Relaxed crystal structures

BiRuS (P21/c), relaxed in r2SCAN+rVV10:
{"group": "P2_1/c", "cell": {"a": 6.369, "b": 6.252, "c": 6.344, "beta": 112.03}, "sites": [["Ru", "4e", 0.3055, 0.9798, 0.3052], ["Bi", "4e", 0.1488, 0.3681, 0.3686], ["S", "4e", 0.3569, 0.6355, 0.1744]]}

Bi8W7Se12S14 (P3), relaxed in r2SCAN+rVV10:
{"group": "P3", "cell": {"a": 8.35, "c": 16.765}, "sites": [["W", "1a", 0, 0, 0], ["W", "3d", 0.2855, 0.8569, -0.0012], ["W", "3d", 0.714, 0.1428, -0.0015], ["S", "1b", "1/3", "2/3", 0.0925], ["S", "3d", 0.1916, 0.2392, 0.0928], ["S", "3d", 0.476, 0.096, 0.0916], ["S", "1b", "1/3", "2/3", 0.905], ["S", "3d", 0.1898, 0.2367, 0.9061], ["S", "3d", 0.4755, 0.0946, 0.9048], ["Se", "1a", 0, 0, 0.2919], ["Se", "3d", 0.5011, -0.0011, 0.2926], ["Bi", "1c", "2/3", "1/3", 0.3838], ["Bi", "3d", 0.1661, 0.333, 0.3842], ["Se", "1b", "1/3", "2/3", 0.4988], ["Se", "3d", 0.333, 0.1665, 0.4989], ["Bi", "1a", 0, 0, 0.614], ["Bi", "3d", 0.5006, 0.0002, 0.6136], ["Se", "1c", "2/3", "1/3", 0.7059], ["Se", "3d", 0.1658, 0.335, 0.7051]]}

Bi8Mo7Se12S14 (R3), relaxed in r2SCAN+rVV10:
{"group": "R3", "cell": {"a": 8.355, "c": 50.138}, "sites": [["Mo", "3a", 0, 0, 0], ["Mo", "9b", 0.2857, 0.8572, 0], ["Mo", "9b", 0.7135, 0.1421, 0], ["S", "3a", 0, 0, 0.3645], ["S", "9b", 0.1904, 0.2384, 0.0312], ["S", "9b", 0.4756, 0.0961, 0.031], ["S", "3a", 0, 0, 0.3021], ["S", "9b", 0.1905, 0.2384, 0.9688], ["S", "9b", 0.4756, 0.0962, 0.969], ["Se", "3a", 0, 0, 0.0976], ["Se", "9b", 0.5012, -0.0024, 0.0977], ["Bi", "3a", 0, 0, 0.7948], ["Bi", "9b", 0.1665, 0.3336, 0.1284], ["Se", "3a", 0, 0, 0.5002], ["Se", "9b", 0.3357, 0.1698, 0.1666], ["Bi", "3a", 0, 0, 0.2047], ["Bi", "9b", 0.5002, 0.0007, 0.2052], ["Se", "3a", 0, 0, 0.9027], ["Se", "9b", 0.1674, 0.3305, 0.2355]]}

Bi8Mo7Se14S12 (P3), relaxed in r2SCAN+rVV10:
{"group": "P3", "cell": {"a": 8.387, "c": 16.678}, "sites": [["Mo", "1a", 0, 0, 0], ["Mo", "3d", 0.2844, 0.8605, -0.0013], ["Mo", "3d", 0.7131, 0.1425, -0.0017], ["Se", "1b", "1/3", "2/3", 0.1006], ["S", "3d", 0.1916, 0.2379, 0.0927], ["S", "3d", 0.4761, 0.0978, 0.0913], ["Se", "1b", "1/3", "2/3", 0.8966], ["S", "3d", 0.1896, 0.2352, 0.906], ["S", "3d", 0.4755, 0.0962, 0.9046], ["Se", "1a", 0, 0, 0.2917], ["Se", "3d", 0.5013, -0.0008, 0.2924], ["Bi", "1c", "2/3", "1/3", 0.3836], ["Bi", "3d", 0.1661, 0.3329, 0.3839], ["Se", "1b", "1/3", "2/3", 0.4987], ["Se", "3d", 0.333, 0.1664, 0.4988], ["Bi", "1a", 0, 0, 0.6139], ["Bi", "3d", 0.5006, 0.0002, 0.6136], ["Se", "1c", "2/3", "1/3", 0.7058], ["Se", "3d", 0.1656, 0.3348, 0.705]]}

Bi8W7Se8S18 (P3), no spin, relaxed in r2SCAN+rVV10:
{"group": "P3", "cell": {"a": 8.321, "c": 16.543}, "sites": [["W", "1a", 0, 0, 0], ["W", "3d", 0.2855, 0.8569, -0.0012], ["W", "3d", 0.714, 0.1428, -0.0015], ["S", "1b", "1/3", "2/3", 0.094], ["S", "3d", 0.1916, 0.2392, 0.0943], ["S", "3d", 0.476, 0.096, 0.0931], ["S", "1b", "1/3", "2/3", 0.9035], ["S", "3d", 0.1898, 0.2367, 0.9046], ["S", "3d", 0.4755, 0.0946, 0.9034], ["Se", "1a", 0, 0, 0.2963], ["Se", "3d", 0.501, -0.001, 0.297], ["Bi", "1c", "2/3", "1/3", 0.3899], ["Bi", "3d", 0.1662, 0.333, 0.3904], ["S", "1b", "1/3", "2/3", 0.4988], ["S", "3d", 0.3327, 0.1663, 0.4989], ["Bi", "1a", 0, 0, 0.6079], ["Bi", "3d", 0.5005, 0.0001, 0.6074], ["Se", "1c", "2/3", "1/3", 0.7014], ["Se", "3d", 0.166, 0.3351, 0.7008]]}

Bi8W7Se6S20 (P3), relaxed in r2SCAN+rVV10:
{"group": "P3", "cell": {"a": 8.315, "c": 16.438}, "sites": [["W", "1a", 0, 0, 0], ["W", "3d", 0.2855, 0.8568, -0.001], ["W", "3d", 0.714, 0.1429, -0.0014], ["S", "1b", "1/3", "2/3", 0.0949], ["S", "3d", 0.1917, 0.2392, 0.0949], ["S", "3d", 0.476, 0.0959, 0.094], ["S", "1b", "1/3", "2/3", 0.903], ["S", "3d", 0.1899, 0.2369, 0.9039], ["S", "3d", 0.4753, 0.0943, 0.903], ["Se", "1a", 0, 0, 0.2877], ["S", "3d", 0.5009, -0.0012, 0.299], ["Bi", "1c", "2/3", "1/3", 0.3812], ["Bi", "3d", 0.1676, 0.3357, 0.3812], ["Se", "1b", "1/3", "2/3", 0.4991], ["Se", "3d", 0.3329, 0.1664, 0.4991], ["Bi", "1a", 0, 0, 0.617], ["Bi", "3d", 0.4991, -0.0027, 0.6171], ["Se", "1c", "2/3", "1/3", 0.7106], ["S", "3d", 0.1661, 0.3354, 0.6992]]}

Bi8Mo7Se14S12 (R3), relaxed in r2SCAN+rVV10:
{"group": "R3", "cell": {"a": 8.387, "c": 50.058}, "sites": [["Mo", "3a", 0, 0, 0], ["Mo", "9b", 0.2846, 0.8609, 0], ["Mo", "9b", 0.7126, 0.1418, 0], ["Se", "3a", 0, 0, 0.3673], ["S", "9b", 0.1903, 0.237, 0.0312], ["S", "9b", 0.4757, 0.0978, 0.031], ["Se", "3a", 0, 0, 0.2994], ["S", "9b", 0.1903, 0.237, 0.9688], ["S", "9b", 0.4758, 0.0979, 0.969], ["Se", "3a", 0, 0, 0.0978], ["Se", "9b", 0.5013, -0.0021, 0.0979], ["Bi", "3a", 0, 0, 0.7949], ["Bi", "9b", 0.1666, 0.3336, 0.1284], ["Se", "3a", 0, 0, 0.5002], ["Se", "9b", 0.3358, 0.1698, 0.1666], ["Bi", "3a", 0, 0, 0.2046], ["Bi", "9b", 0.5004, 0.0008, 0.2051], ["Se", "3a", 0, 0, 0.9025], ["Se", "9b", 0.1674, 0.3306, 0.2354]]}

Bi8Mo7Se14S12 (P1), relaxed in r2SCAN+rVV10:
{"group": "P1", "cell": {"a": 8.387, "b": 8.386, "c": 16.746, "alpha": 85.41, "beta": 95.43, "gamma": 120}, "sites": [["Mo", "1a", 0, 0, 0], ["Mo", "1a", 0.2838, 0.8571, -0.0001], ["Mo", "1a", 0.1414, 0.4265, 0.002], ["Mo", "1a", 0.5745, 0.7155, 0.0008], ["Mo", "1a", 0.7158, 0.1437, -0.0015], ["Mo", "1a", 0.8573, 0.5718, -0.0005], ["Mo", "1a", 0.428, 0.2885, -0.0014], ["Se", "1a", 0.3496, 0.6592, 0.1049], ["S", "1a", 0.2048, 0.2282, 0.094], ["S", "1a", 0.7772, 0.9468, 0.0935], ["S", "1a", 0.0601, 0.8014, 0.0936], ["S", "1a", 0.49, 0.0906, 0.0901], ["S", "1a", 0.9145, 0.3706, 0.0933], ["S", "1a", 0.6343, 0.5152, 0.0927], ["Se", "1a", 0.4601, 0.1043, 0.895], ["S", "1a", 0.32, 0.672, 0.9098], ["S", "1a", 0.174, 0.2473, 0.9071], ["S", "1a", 0.7491, 0.9599, 0.906], ["S", "1a", 0.0334, 0.8175, 0.9061], ["S", "1a", 0.8948, 0.3917, 0.9068], ["S", "1a", 0.6063, 0.5346, 0.9058], ["Se", "1a", 0.0406, 0.9817, 0.2928], ["Se", "1a", 0.5433, 0.9817, 0.2933], ["Se", "1a", 0.0426, 0.4853, 0.2934], ["Se", "1a", 0.5385, 0.4814, 0.2935], ["Bi", "1a", 0.2211, 0.3078, 0.3851], ["Bi", "1a", 0.7213, 0.3076, 0.385], ["Bi", "1a", 0.2212, 0.8081, 0.385], ["Bi", "1a", 0.7215, 0.8078, 0.3849], ["Se", "1a", 0.4055, 0.133, 0.4998], ["Se", "1a", 0.9027, 0.1314, 0.5001], ["Se", "1a", 0.4036, 0.6294, 0.5002], ["Se", "1a", 0.9072, 0.6315, 0.5], ["Bi", "1a", 0.088, 0.9549, 0.6152], ["Bi", "1a", 0.5881, 0.9543, 0.615], ["Bi", "1a", 0.0882, 0.455, 0.6152], ["Bi", "1a", 0.5884, 0.4547, 0.615], ["Se", "1a", 0.2714, 0.2814, 0.7066], ["Se", "1a", 0.7665, 0.277, 0.7065], ["Se", "1a", 0.2664, 0.7813, 0.7068], ["Se", "1a", 0.7687, 0.7808, 0.7073]]}
